Relaxed surfaces of Ni4MoCu2Tl (I-4m2)

Miller indices refer to the conventional cell with roughly a = 3.5 Å, c = 35.3 Å. A slab's termination, or an adsorbate's site, needn't be the most stable one. Unless it was free, the lattice is the bulk crystal's, which may come from another functional.

A (001) slab (4 Cu, 2 Mo, 8 Ni and 2 Tl atoms), relaxed in r2SCAN:
16
Lattice="3.5449 0 0 0 3.5449 0 0 0 29.8149" pbc="T T F"
Tl 0 0 7.259
Cu 1.772 0 9.49
Cu 0 1.772 9.547
Ni 0 0 11.298
Ni 1.772 1.772 11.289
Ni 0 1.772 13.038
Mo 1.772 0 13.069
Ni 0 0 14.907
Ni 1.772 1.772 14.907
Mo 0 1.772 16.746
Ni 1.772 0 16.777
Ni 0 0 18.516
Ni 1.772 1.772 18.526
Cu 1.772 0 20.268
Cu 0 1.772 20.325
Tl 0 0 22.556

A (118) slab (20 Cu, 10 Mo, 40 Ni and 10 Tl atoms), relaxed in r2SCAN:
80
Lattice="5.0133 0 0 2.5067 20.2295 0 0 0 24.5038" pbc="T T F"
Tl 2.503 7.675 7.182
Cu 1.258 5.197 7.486
Cu 3.753 5.234 7.515
Ni 2.524 3.161 7.784
Ni 4.997 3.157 7.789
Ni 3.759 1.089 7.898
Mo 1.251 1.081 7.963
Tl 4.999 10.195 8.014
Ni 2.496 19.153 8.035
Ni 5.023 19.151 8.037
Ni 6.27 16.984 8.064
Ni 2.49 14.843 8.185
Ni 5.036 14.843 8.184
Mo 3.763 16.971 8.182
Cu 6.275 12.693 8.315
Cu 3.764 12.721 8.393
Tl 5.016 6.707 9.506
Cu 1.254 4.117 9.707
Cu 3.769 4.083 9.739
Ni 2.504 1.947 9.917
Ni 5.015 1.945 9.917
Mo 6.267 20.05 9.98
Mo 6.27 15.648 10.123
Ni 3.763 20.059 10.074
Ni 3.763 15.601 10.2
Ni 2.511 17.829 10.157
Ni 5.011 17.828 10.158
Tl 2.511 8.799 10.314
Ni 2.495 13.458 10.332
Ni 5.028 13.464 10.346
Cu 6.266 11.304 10.445
Cu 3.769 11.273 10.453
Tl 2.458 5.398 11.843
Cu 1.248 2.808 11.898
Cu 3.759 2.844 11.935
Ni 5.009 0.644 12.045
Ni 2.521 0.651 12.048
Mo 3.76 18.717 12.186
Ni 6.269 18.738 12.195
Mo 3.76 14.287 12.318
Ni 6.269 14.266 12.309
Ni 2.499 16.502 12.252
Ni 5.025 16.502 12.252
Ni 2.502 12.131 12.459
Ni 5.028 12.124 12.456
Cu 1.253 9.931 12.568
Cu 3.755 9.967 12.606
Tl 4.965 7.377 12.661
Cu 1.262 1.502 14.05
Cu 3.76 1.471 14.059
Tl 5.018 3.976 14.19
Ni 2.495 19.546 14.172
Ni 5.028 19.54 14.158
Ni 2.511 15.175 14.346
Ni 5.011 15.176 14.346
Ni 3.763 17.403 14.304
Ni 3.763 12.945 14.43
Mo 6.27 17.356 14.381
Mo 6.267 12.955 14.524
Ni 2.509 10.83 14.586
Ni 5.01 10.828 14.587
Cu 1.262 8.692 14.765
Cu 3.761 8.658 14.797
Tl 2.509 6.068 14.998
Cu 1.258 0.054 16.111
Cu 3.769 0.082 16.189
Mo 3.763 16.034 16.322
Ni 2.49 18.161 16.319
Ni 5.036 18.161 16.32
Ni 6.27 16.021 16.44
Tl 2.492 2.58 16.489
Mo 3.758 11.694 16.541
Ni 2.496 13.852 16.468
Ni 5.023 13.853 16.467
Ni 6.266 11.686 16.606
Ni 2.49 9.618 16.715
Ni 5.03 9.614 16.72
Cu 1.246 7.541 16.989
Cu 3.764 7.578 17.017
Tl 5.01 5.1 17.322

A (101) slab (12 Cu, 6 Mo, 24 Ni and 6 Tl atoms), relaxed in r2SCAN with the first 16 atoms held:
48
Lattice="3.5449 0 0 -1.7725 17.659 0 0 0 24.7004" pbc="T T F"
Tl 1.772 9.368 10.817
Cu 0 11.612 11.043
Ni 1.772 13.358 11.22
Ni 0 15.094 11.395
Ni 1.772 16.947 11.582
Mo 1.772 1.119 11.766
Ni 0 2.878 11.944
Cu 1.772 4.677 12.125
Tl 0 6.867 12.346
Cu 1.772 11.381 12.802
Ni 0 13.174 12.982
Mo 1.772 14.938 13.16
Ni 0 16.769 13.345
Ni 0 0.963 13.532
Ni 1.772 2.706 13.708
Cu 0 4.446 13.883
Tl 1.772 9.777 7.374
Cu 0 11.995 7.616
Ni 1.772 13.727 7.751
Ni 0 15.548 7.892
Mo 1.772 1.396 8.217
Ni 1.772 17.382 8.164
Ni 0 3.135 8.442
Cu 1.772 4.84 8.533
Tl 0 7.051 8.535
Cu 1.772 11.781 9.295
Ni 0 13.556 9.444
Mo 1.772 15.317 9.526
Ni 0 17.162 9.843
Ni 0 1.325 10.008
Ni 1.772 3.01 10.155
Cu 0 4.773 10.321
Tl 1.772 9.066 14.599
Cu 0 11.301 14.631
Ni 1.772 13.068 14.764
Ni 0 14.754 14.918
Ni 1.772 16.56 15.083
Mo 1.772 0.734 15.392
Ni 0 2.487 15.467
Cu 1.772 4.293 15.66
Tl 0 6.465 16.013
Cu 1.772 11.32 16.441
Ni 0 12.956 16.489
Mo 1.772 14.674 16.711
Ni 0 16.341 16.772
Ni 0 0.509 17.031
Ni 1.772 2.31 17.171
Cu 0 3.979 17.327

A (219) slab (28 Cu, 14 Mo, 56 Ni and 14 Tl atoms), relaxed in r2SCAN with the first 41 atoms held:
112
Lattice="7.9267 0 0 -2.378 18.9629 0 0 0 24.7866" pbc="T T F"
Cu 3.963 14.243 10.83
Tl 5.549 11.905 10.924
Ni 2.378 16.217 10.884
Ni 1.585 1.193 10.996
Ni 0 3.217 11.03
Mo 0.793 18.152 10.954
Ni 6.341 5.132 11.108
Tl 3.171 9.444 11.068
Cu 4.756 7.056 11.182
Cu -1.585 14.591 11.545
Ni 4.756 16.509 11.621
Ni 3.963 1.491 11.73
Ni 3.171 18.43 11.697
Mo 2.378 3.494 11.772
Ni 0.793 5.436 11.84
Cu -0.793 7.404 11.896
Cu 0.793 14.839 12.299
Tl 2.378 12.502 12.393
Ni -0.793 16.813 12.353
Mo 5.549 18.749 12.423
Ni 6.341 1.789 12.465
Ni 4.756 3.813 12.499
Tl 0 10.04 12.537
Ni 3.171 5.728 12.576
Cu 1.585 7.652 12.651
Cu 3.171 15.187 13.013
Ni 1.585 17.106 13.09
Ni 2.378 0.064 13.166
Ni 0.793 2.087 13.199
Mo 7.134 4.091 13.241
Ni 5.549 6.032 13.309
Cu 3.963 8 13.365
Cu 5.549 15.436 13.768
Ni 3.963 17.409 13.822
Mo 4.756 0.382 13.892
Ni 3.171 2.386 13.934
Tl -0.793 13.098 13.862
Ni 1.585 4.409 13.968
Ni 0 6.325 14.045
Tl 4.756 10.636 14.006
Cu 6.341 8.249 14.12
Ni 4.753 16.738 7.367
Ni 3.257 18.728 7.444
Mo 3.924 1.592 7.528
Ni 2.414 3.561 7.53
Cu 0.846 5.413 7.558
Tl 1.816 8.128 8.024
Ni 0.038 0.015 8.085
Ni 6.363 1.956 8.089
Tl 4.019 10.902 8.092
Cu 2.396 13.156 8.079
Ni 0.828 15.14 8.08
Mo -0.827 16.966 8.114
Ni 4.773 3.82 8.166
Cu 3.197 5.744 8.294
Cu 4.754 13.543 8.572
Mo 0.792 2.281 8.746
Ni 3.149 15.368 8.699
Ni 1.599 17.301 8.694
Ni 2.368 0.272 8.786
Ni 7.145 4.169 8.865
Cu 5.555 6.068 8.918
Tl 0.593 11.316 9.21
Tl 6.274 8.711 9.323
Cu -0.792 13.743 9.255
Ni 5.575 15.623 9.409
Mo 3.969 17.558 9.428
Ni 4.739 0.592 9.578
Ni 3.165 2.569 9.604
Ni 1.57 4.506 9.678
Cu -0.007 6.431 9.69
Cu 1.542 14.003 10.135
Mo 5.581 2.873 10.25
Ni -0.007 15.938 10.179
Ni -1.591 17.835 10.233
Ni 7.142 0.897 10.293
Ni 3.976 4.823 10.389
Cu 2.379 6.782 10.454
Cu -0.004 15.79 14.476
Ni -1.575 17.716 14.534
Ni 7.135 0.67 14.613
Ni 5.574 2.672 14.625
Mo 3.967 4.68 14.776
Ni 2.399 6.611 14.761
Cu 0.845 8.594 14.777
Cu 2.402 16.038 15.224
Ni 0.804 18.043 15.25
Mo 1.572 1.031 15.439
Ni -0.011 2.99 15.421
Ni 6.337 4.98 15.483
Ni 4.792 6.882 15.518
Cu 3.205 8.747 15.631
Tl 3.998 13.769 15.617
Tl 1.831 11.193 15.782
Cu 4.739 16.447 15.938
Ni 3.184 18.37 16.048
Ni 3.98 1.288 16.137
Ni 2.347 3.26 16.136
Mo 0.849 5.274 16.115
Ni -0.806 7.163 16.175
Cu 5.527 9.068 16.311
Mo 6.394 1.632 16.679
Ni 4.693 3.508 16.735
Cu -0.839 16.728 16.669
Ni 5.528 18.661 16.733
Ni 3.168 5.522 16.849
Ni 1.514 7.442 16.832
Cu -0.056 9.357 16.825
Tl 6.353 11.66 16.844
Tl 0.599 14.348 16.881
Cu 1.555 17.034 17.254
Ni -0.083 18.924 17.358

A (116) slab (20 Cu, 10 Mo, 40 Ni and 10 Tl atoms), relaxed in r2SCAN with the first 27 atoms held:
80
Lattice="5.0133 0 0 0 19.1115 0 0 0 25.6829" pbc="T T F"
Mo 1.253 14.392 11.051
Ni 3.76 14.413 11.06
Ni 0 12.207 11.479
Ni 2.507 12.207 11.479
Mo 1.253 10.022 11.908
Ni 3.76 10.002 11.899
Tl 0 1.085 12.172
Ni 0 7.904 12.364
Ni 2.507 7.899 12.362
Cu 3.76 17.63 12.437
Cu 1.253 17.68 12.458
Cu 3.76 5.748 12.805
Cu 1.253 5.798 12.826
Ni 0 15.53 12.901
Ni 2.507 15.524 12.899
Tl 2.507 3.232 13.091
Ni 1.253 13.426 13.365
Mo 3.76 13.406 13.356
Ni 0 11.221 13.784
Ni 2.507 11.221 13.784
Ni 1.253 9.016 14.203
Mo 3.76 9.036 14.212
Tl 2.507 0.099 14.477
Ni 0 6.912 14.666
Ni 2.507 6.918 14.669
Cu 1.253 16.644 14.742
Cu 3.76 16.693 14.763
Ni 3.762 12.033 7.35
Mo 1.255 12.031 7.466
Tl 5.002 2.806 7.592
Ni 2.521 9.953 7.74
Ni 5.003 9.953 7.741
Cu 3.766 0.321 7.851
Cu 1.258 0.369 7.865
Tl 2.482 5.336 8.228
Cu 3.768 7.843 8.187
Cu 1.256 7.88 8.257
Ni 0.017 17.427 8.359
Ni 2.491 17.421 8.357
Ni 1.255 15.382 8.751
Mo 3.762 15.381 8.771
Ni 0.004 13.235 9.168
Ni 2.504 13.235 9.167
Mo 3.762 11.055 9.53
Ni 1.255 10.993 9.608
Tl 2.506 2.05 9.851
Ni 2.523 8.907 10.081
Ni 4.998 8.897 10.068
Cu 1.264 18.601 10.17
Cu 3.769 18.629 10.153
Cu 1.258 6.75 10.498
Cu 3.755 6.78 10.5
Ni 2.512 16.483 10.604
Ni 5.012 16.484 10.605
Tl 5.012 4.276 10.686
Cu 1.262 4.794 15.123
Cu 3.769 4.812 15.103
Ni 0.013 14.527 15.184
Ni 2.496 14.537 15.196
Tl 5.011 2.263 15.411
Mo 1.255 12.406 15.748
Ni 3.761 12.448 15.66
Ni 2.511 10.243 16.026
Ni 5.009 10.243 16.026
Mo 1.254 8.023 16.528
Ni 3.762 8.012 16.562
Ni 2.523 5.972 16.932
Ni 4.996 5.979 16.934
Cu 3.765 15.563 17.006
Tl 5.005 18.111 16.981
Cu 1.264 15.606 17.067
Cu 3.76 3.909 17.404
Cu 1.257 3.96 17.411
Ni 0.025 13.498 17.534
Ni 2.487 13.498 17.533
Tl 2.487 1.467 17.654
Mo 3.762 11.396 17.85
Ni 1.257 11.393 17.996
Ni 0.005 9.295 18.228
Ni 2.507 9.294 18.229

A (215) slab (28 Cu, 14 Mo, 56 Ni and 14 Tl atoms), relaxed in r2SCAN with the first 43 atoms held:
112
Lattice="7.9267 0 0 -3.9634 18.0113 0 0 0 25.4693" pbc="T T F"
Ni 2.378 1.919 10.802
Ni 4.756 5.612 10.781
Ni 3.963 16.236 10.822
Mo 6.341 0.123 11.207
Mo 0.793 3.888 11.17
Cu 3.171 7.499 11.168
Cu 0 14.524 11.208
Tl 1.585 9.873 11.445
Ni 4.756 2.093 11.575
Ni -0.793 5.793 11.553
Ni -1.585 16.405 11.597
Tl 3.963 12.325 11.705
Ni 3.171 4.084 11.938
Cu 5.549 7.725 11.929
Ni 0.793 0.276 11.985
Cu 2.378 14.647 11.993
Ni 7.134 2.268 12.348
Ni 1.585 5.961 12.327
Ni 0.793 16.585 12.369
Mo 5.549 4.237 12.716
Cu 0 7.848 12.715
Mo 3.171 0.472 12.753
Cu -3.171 14.873 12.755
Tl -1.585 10.222 12.992
Ni 1.585 2.442 13.121
Ni 3.963 6.142 13.099
Ni 3.171 16.754 13.143
Tl 0.793 12.674 13.251
Ni 5.549 0.625 13.531
Ni 0 4.433 13.485
Cu 2.378 8.074 13.476
Cu -0.793 14.995 13.54
Ni 3.963 2.616 13.895
Ni 6.341 6.31 13.874
Ni -2.378 16.934 13.915
Mo 0 0.821 14.3
Mo 2.378 4.586 14.263
Cu 4.756 8.196 14.261
Cu 1.585 15.222 14.301
Tl 3.171 10.57 14.538
Ni 0.793 6.491 14.646
Ni 6.341 2.791 14.668
Ni 0 17.102 14.69
Cu -0.78 6.536 7.422
Ni -1.593 17.339 7.43
Ni 0.858 1.289 7.837
Ni 3.279 4.798 7.787
Ni 2.34 15.702 7.852
Cu 1.574 6.56 8.094
Cu -1.56 14.069 8.138
Mo 7.075 3.114 8.204
Tl 0.424 9.048 8.175
Mo 0.751 17.469 8.215
Ni 3.192 1.439 8.471
Ni 5.584 5.038 8.479
Ni -3.22 15.809 8.503
Tl 2.47 11.772 8.612
Ni 1.561 3.363 8.795
Cu 3.959 6.903 8.795
Cu 0.822 14.065 8.848
Ni 3.178 17.69 8.843
Ni 5.544 1.568 9.236
Ni -0.028 5.185 9.242
Ni -0.749 15.927 9.274
Mo 3.961 3.502 9.558
Cu 6.334 7.15 9.634
Tl 4.708 9.464 9.615
Cu 3.173 14.219 9.633
Mo -2.384 17.806 9.594
Tl -0.896 11.951 9.847
Ni 2.377 5.408 10.022
Ni -0.025 1.756 10.071
Ni 1.585 16.081 10.087
Ni 6.326 3.71 10.407
Cu 0.795 7.332 10.394
Cu -2.403 14.332 10.394
Ni -0.006 17.964 10.444
Tl -2.418 13.014 14.767
Ni 4.762 4.765 15.025
Cu -0.744 8.403 15.023
Ni 2.389 0.989 15.067
Cu 3.96 15.353 15.083
Ni 0.818 2.956 15.4
Ni 3.173 6.642 15.392
Ni 2.381 17.314 15.436
Cu 1.599 8.519 15.835
Cu -1.579 15.589 15.814
Mo 4.757 1.204 15.917
Mo -0.789 4.918 15.875
Ni 3.173 3.144 16.233
Ni 5.525 6.828 16.213
Ni -3.156 17.52 16.244
Tl 0.235 10.831 16.415
Ni 1.57 5.042 16.622
Tl 2.423 13.46 16.631
Ni 7.153 1.342 16.668
Cu 3.936 8.63 16.666
Cu 0.778 15.77 16.677
Ni 0.021 6.946 16.944
Ni 5.524 3.275 16.994
Ni -0.829 17.682 16.998
Cu -1.589 8.823 17.216
Mo 1.64 1.594 17.263
Mo 4.013 5.262 17.252
Cu 3.183 16.066 17.333
Tl 4.78 11.111 17.463
Ni -0.066 3.416 17.624
Ni 2.4 7.015 17.622
Ni 1.493 17.873 17.662
Tl -0.904 13.748 17.827
Ni 6.355 5.381 18.037
Cu -2.393 16.136 18.027

A (116) slab (20 Cu, 10 Mo, 40 Ni and 10 Tl atoms), relaxed in r2SCAN:
80
Lattice="5.0133 0 0 0 19.1115 0 0 0 25.7557" pbc="T T F"
Cu 1.287 8.874 7.345
Tl 0.045 6.371 7.366
Cu 3.787 8.921 7.381
Ni 2.507 18.391 7.564
Ni 5.01 18.395 7.566
Ni 3.759 16.361 7.902
Mo 1.251 16.382 8
Ni 2.518 14.231 8.336
Ni 5.004 14.232 8.335
Mo 1.258 12.096 8.75
Ni 3.764 12.079 8.675
Tl 4.896 2.957 8.754
Ni 0.023 9.979 9.108
Ni 2.503 9.968 9.101
Cu 1.243 0.535 9.258
Cu 3.759 0.49 9.327
Tl 2.511 5.242 9.649
Cu 1.262 7.831 9.578
Cu 3.759 7.787 9.555
Ni 2.497 17.521 9.807
Ni 5.011 17.516 9.806
Mo 3.76 15.404 10.135
Ni 1.255 15.417 10.229
Ni 0.011 13.217 10.606
Ni 2.5 13.216 10.605
Mo 3.765 11.064 10.931
Ni 1.261 11.024 10.959
Tl 2.47 2.119 11.25
Ni 0.004 8.918 11.411
Ni 2.516 8.928 11.422
Cu 1.243 18.654 11.644
Cu 3.754 18.698 11.678
Cu 1.263 6.748 11.807
Cu 3.762 6.798 11.828
Tl 0.006 4.223 12.054
Ni 2.514 16.52 12.063
Ni 5.006 16.518 12.064
Mo 1.254 14.394 12.495
Ni 3.762 14.407 12.492
Ni 2.511 12.207 12.878
Ni 5.012 12.207 12.878
Mo 1.254 10.02 13.26
Ni 3.762 10.008 13.264
Tl 0.006 1.08 13.702
Ni 2.514 7.895 13.693
Ni 5.006 7.896 13.692
Cu 3.762 17.617 13.928
Cu 1.263 17.666 13.949
Cu 3.754 5.717 14.078
Cu 1.243 5.761 14.112
Ni 0.004 15.497 14.345
Ni 2.516 15.487 14.334
Tl 2.47 3.184 14.506
Ni 1.261 13.391 14.797
Mo 3.765 13.351 14.824
Ni 0.011 11.198 15.15
Ni 2.5 11.198 15.151
Ni 1.255 8.998 15.527
Mo 3.76 9.01 15.621
Ni 2.497 6.894 15.949
Ni 5.011 6.898 15.949
Tl 2.511 0.062 16.107
Cu 1.262 16.583 16.178
Cu 3.759 16.628 16.2
Cu 3.759 4.813 16.429
Cu 1.243 4.768 16.498
Ni 0.023 14.436 16.648
Ni 2.503 14.446 16.654
Tl 4.896 2.346 17.001
Mo 1.258 12.318 17.006
Ni 3.764 12.335 17.081
Ni 2.518 10.184 17.419
Ni 5.004 10.183 17.421
Mo 1.251 8.033 17.756
Ni 3.759 8.053 17.853
Ni 2.507 6.023 18.191
Ni 5.01 6.02 18.189
Cu 1.287 15.54 18.411
Cu 3.787 15.494 18.375
Tl 0.045 18.043 18.389

A (103) slab (16 Cu, 8 Mo, 32 Ni and 8 Tl atoms), relaxed in r2SCAN with the first 32 atoms held:
64
Lattice="3.5449 0 0 -1.7725 18.3568 0 0 0 29.5621" pbc="T T F"
Ni 0 18.222 11.587
Ni 0 12.467 11.697
Cu 0 1.539 12.093
Ni 1.772 14.249 12.236
Cu 1.772 8.552 12.364
Mo 0 16.011 12.769
Ni 0 10.277 12.886
Ni 1.772 17.702 13.281
Tl 1.772 5.932 13.423
Mo 1.772 11.974 13.4
Cu 1.772 1.077 13.805
Ni 0 13.736 13.933
Cu 0 8.09 14.076
Tl 0 3.183 14.443
Ni 1.772 15.518 14.472
Ni 1.772 9.769 14.584
Ni 0 17.195 14.98
Ni 0 11.44 15.09
Cu 0 0.512 15.486
Ni 1.772 13.223 15.629
Cu 1.772 7.525 15.757
Mo 0 14.984 16.162
Ni 0 9.25 16.279
Ni 1.772 16.676 16.674
Tl 1.772 4.905 16.816
Mo 1.772 10.948 16.793
Cu 1.772 0.05 17.198
Ni 0 12.709 17.326
Cu 0 7.063 17.469
Tl 0 2.157 17.836
Ni 1.772 14.492 17.865
Ni 1.772 8.743 17.977
Cu 0 10.348 7.396
Ni 1.772 11.925 7.858
Ni 0 13.634 8.36
Cu 1.772 9.674 8.959
Ni 1.772 15.372 8.974
Mo 0 17.002 9.363
Ni 0 11.366 9.504
Ni 0 0.31 9.925
Tl 1.772 6.994 9.926
Mo 1.772 13.082 9.924
Cu 1.772 1.951 10.337
Ni 0 14.819 10.581
Cu 0 9.15 10.672
Tl 0 4.117 10.779
Ni 1.772 16.577 11.091
Ni 1.772 10.825 11.198
Ni 0 16.137 18.366
Ni 0 10.394 18.473
Cu 1.772 17.811 18.855
Ni 1.772 12.151 18.988
Cu 1.772 6.66 19.277
Ni 0 8.299 19.637
Mo 0 13.895 19.643
Tl 1.772 4.053 20.105
Ni 1.772 15.611 20.055
Mo 1.772 9.966 20.196
Ni 0 11.601 20.594
Cu 0 17.36 20.569
Tl 0 1.111 21.248
Ni 1.772 13.366 21.207
Ni 0 15.12 21.684
Cu 1.772 16.751 22.139

A (114) slab (20 Cu, 10 Mo, 40 Ni and 10 Tl atoms), relaxed in r2SCAN with the first 30 atoms held:
80
Lattice="5.0133 0 0 2.5067 18.2711 0 0 0 26.2584" pbc="T T F"
Ni 2.507 2.1 11.012
Ni 5.013 2.094 11.011
Ni 2.507 12.733 11.44
Ni 5.013 12.738 11.441
Mo 1.253 0.05 11.731
Ni 3.76 0.071 11.737
Tl 5.013 5.949 12.111
Cu 3.76 10.655 12.15
Cu 6.267 10.707 12.165
Ni 2.507 16.208 12.431
Ni 5.013 16.208 12.431
Cu 3.76 3.437 12.697
Cu 1.253 3.489 12.712
Tl 2.507 8.195 12.752
Mo 3.76 14.094 13.131
Ni 6.267 14.073 13.125
Ni 2.507 1.406 13.421
Ni 5.013 1.412 13.423
Ni 5.013 12.045 13.85
Ni 2.507 12.051 13.852
Mo 6.267 17.634 14.141
Ni 3.76 17.655 14.147
Tl 2.507 5.262 14.521
Cu 3.76 10.019 14.576
Cu 6.267 9.968 14.561
Ni 2.507 15.52 14.842
Ni 5.013 15.52 14.842
Cu 1.253 2.749 15.108
Cu 3.76 2.801 15.123
Tl 5.013 7.507 15.162
Tl 4.989 7.096 7.285
Cu 3.794 12.106 7.415
Cu 6.295 12.141 7.455
Tl 2.556 9.625 7.668
Ni 2.51 17.539 7.781
Ni 5.021 17.539 7.782
Cu 1.251 4.735 7.923
Cu 3.76 4.679 7.923
Ni 6.272 15.484 8.277
Mo 3.766 15.508 8.397
Ni 2.489 2.739 8.65
Ni 5.029 2.745 8.649
Ni 5.011 13.446 9.003
Ni 2.528 13.457 9.008
Ni 1.256 0.763 9.266
Mo 3.761 0.758 9.306
Tl 2.514 6.632 9.679
Cu 6.272 11.349 9.757
Cu 3.757 11.393 9.767
Ni 2.517 16.885 10.078
Ni 5.007 16.886 10.077
Tl 5.033 8.905 10.239
Cu 1.262 4.13 10.314
Cu 3.769 4.144 10.294
Ni 3.765 14.747 10.713
Mo 6.271 14.788 10.662
Ni 3.763 13.398 15.53
Mo 6.268 13.407 15.581
Ni 2.495 0.718 15.819
Ni 5.026 0.708 15.808
Ni 2.513 11.383 16.242
Ni 5.009 11.386 16.243
Ni 6.269 16.972 16.547
Mo 3.763 16.928 16.624
Cu 3.762 9.329 17.04
Cu 6.273 9.365 16.976
Tl 4.989 4.488 17.171
Ni 2.506 14.822 17.265
Ni 5.019 14.821 17.265
Cu 1.261 2.011 17.545
Cu 3.764 1.969 17.483
Tl 2.456 6.914 17.543
Mo 3.76 12.737 17.901
Ni 6.269 12.765 17.97
Ni 2.522 18.246 18.261
Ni 5.008 18.247 18.259
Ni 2.512 10.796 18.564
Ni 5.013 10.795 18.561
Mo 6.271 16.223 18.808
Ni 3.764 16.242 18.92

A (114) slab (20 Cu, 10 Mo, 40 Ni and 10 Tl atoms), relaxed in r2SCAN:
80
Lattice="5.0133 0 0 2.5067 18.2711 0 0 0 26.205" pbc="T T F"
Ni 2.515 13.543 7.395
Ni 5.026 13.543 7.399
Ni 1.252 0.755 7.663
Mo 3.759 0.707 7.758
Tl 2.405 6.503 8.034
Cu 3.771 11.498 8.037
Cu 6.282 11.522 7.968
Tl 5.067 9.002 8.239
Ni 2.503 16.949 8.297
Ni 5.016 16.95 8.299
Cu 1.239 4.047 8.61
Cu 3.734 4.13 8.629
Ni 3.765 14.889 8.935
Mo 6.271 14.863 8.96
Ni 2.513 2.116 9.297
Ni 4.992 2.112 9.298
Ni 2.511 12.781 9.695
Ni 5.022 12.79 9.707
Mo 1.251 0.062 9.949
Ni 3.758 0.075 10.047
Tl 4.986 5.955 10.369
Cu 3.778 10.675 10.366
Cu 6.272 10.724 10.368
Ni 2.514 16.24 10.725
Ni 5.009 16.239 10.726
Tl 2.513 8.263 10.861
Cu 3.761 3.421 11.027
Cu 1.252 3.482 11.029
Mo 3.763 14.142 11.336
Ni 6.272 14.112 11.356
Ni 2.5 1.401 11.732
Ni 5.022 1.402 11.731
Ni 2.517 12.068 12.068
Ni 5.016 12.06 12.068
Ni 3.763 17.663 12.445
Mo 6.27 17.633 12.457
Tl 2.507 5.275 12.806
Cu 3.761 10.015 12.778
Cu 6.272 9.973 12.76
Ni 2.511 15.52 13.102
Ni 5.012 15.52 13.102
Cu 1.254 2.754 13.427
Cu 3.765 2.795 13.445
Tl 5.014 7.493 13.399
Mo 6.27 13.406 13.748
Ni 3.763 13.377 13.76
Ni 2.509 0.708 14.137
Ni 5.024 0.7 14.137
Ni 2.515 11.367 14.474
Ni 5.006 11.367 14.473
Ni 6.272 16.928 14.849
Mo 3.763 16.898 14.869
Cu 3.758 9.287 15.176
Cu 6.267 9.348 15.178
Tl 5.02 4.506 15.344
Ni 2.514 14.8 15.48
Ni 5.009 14.801 15.479
Cu 3.765 2.044 15.837
Cu 1.271 2.093 15.839
Tl 2.479 6.813 15.836
Ni 6.265 12.694 16.158
Mo 3.758 12.707 16.256
Ni 5.022 18.25 16.498
Ni 2.511 18.259 16.51
Ni 2.486 10.656 16.907
Ni 5.02 10.653 16.908
Mo 6.271 16.177 17.245
Ni 3.765 16.151 17.27
Cu 1.227 8.638 17.576
Cu 3.745 8.722 17.595
Ni 2.503 14.091 17.908
Ni 5.016 14.089 17.906
Tl 2.56 3.767 17.966
Cu 3.776 1.247 18.237
Cu 1.265 1.27 18.168
Tl 4.912 6.265 18.171
Mo 6.266 12.062 18.447
Ni 3.759 12.013 18.542
Ni 2.515 17.497 18.81
Ni 5.026 17.497 18.806

A (102) slab (24 Cu, 12 Mo, 48 Ni and 12 Tl atoms), relaxed in r2SCAN with the first 38 atoms held:
96
Lattice="3.5449 0 0 0 35.8477 0 0 0 25.8451" pbc="T T F"
Ni 1.772 12.635 11.123
Ni 1.772 30.552 11.121
Cu 1.772 3.907 11.17
Cu 1.772 21.778 11.159
Ni 0 14.345 11.468
Mo 0 32.291 11.472
Tl 0 6.065 11.605
Ni 1.772 16.171 11.836
Ni 1.772 34.095 11.836
Tl 0 26.277 12.067
Ni 0 0.073 12.204
Mo 0 17.975 12.2
Cu 1.772 10.511 12.502
Ni 1.772 19.708 12.55
Cu 1.772 28.488 12.513
Ni 1.772 1.79 12.551
Cu 0 3.504 12.897
Ni 0 12.278 12.859
Cu 0 21.48 12.907
Ni 0 30.208 12.86
Mo 1.772 14.016 13.21
Ni 1.772 31.919 13.205
Tl 1.772 23.638 13.343
Ni 0 15.821 13.574
Ni 0 33.744 13.574
Tl 1.772 8.003 13.804
Ni 1.772 17.646 13.942
Mo 1.772 35.548 13.938
Cu 0 28.085 14.24
Ni 0 1.433 14.287
Cu 0 10.213 14.25
Ni 0 19.363 14.288
Cu 1.772 3.206 14.645
Ni 1.772 11.933 14.598
Cu 1.772 21.077 14.634
Ni 1.772 29.851 14.596
Ni 0 13.644 14.943
Mo 0 31.59 14.947
Cu 0 29.802 7.279
Cu 0 11.828 7.379
Ni 1.772 13.438 7.694
Ni 1.772 31.386 7.709
Ni 0 15.184 8.031
Mo 0 33.103 8.001
Ni 1.772 34.707 8.442
Ni 1.772 16.968 8.48
Tl 0 27.078 8.493
Ni 0 0.681 8.733
Mo 0 18.622 8.698
Cu 1.772 11.301 8.999
Cu 1.772 29.264 8.989
Ni 1.772 2.451 9.137
Ni 1.772 20.335 9.116
Ni 0 13.038 9.384
Cu 0 22.01 9.379
Ni 0 30.991 9.385
Cu 0 4.104 9.5
Mo 1.772 14.78 9.643
Tl 1.772 24.218 9.641
Ni 1.772 32.637 9.742
Ni 0 16.575 10.13
Ni 0 34.413 10.117
Tl 1.772 8.732 10.221
Mo 1.772 0.418 10.364
Ni 1.772 18.365 10.473
Ni 0 2.118 10.809
Cu 0 10.937 10.755
Ni 0 20.025 10.794
Cu 0 28.825 10.754
Tl 0 5.337 15.092
Ni 1.772 15.43 15.284
Ni 1.772 33.434 15.275
Ni 0 35.208 15.68
Mo 0 17.231 15.775
Tl 0 25.664 15.759
Cu 1.772 27.841 15.916
Ni 1.772 1.004 16.033
Ni 1.772 18.974 16.017
Cu 1.772 9.984 16.096
Ni 0 29.548 16.239
Ni 0 11.654 16.283
Cu 0 2.718 16.369
Cu 0 20.768 16.375
Ni 1.772 31.309 16.613
Mo 1.772 13.369 16.695
Ni 0 15.035 16.935
Tl 1.772 22.93 16.866
Ni 0 33.115 16.933
Tl 1.772 7.453 17.132
Ni 1.772 16.847 17.378
Mo 1.772 34.728 17.398
Ni 0 0.629 17.706
Ni 0 18.637 17.69
Cu 1.772 20.303 17.989
Cu 1.772 2.292 18.101
Tl 0 4.53 18.477
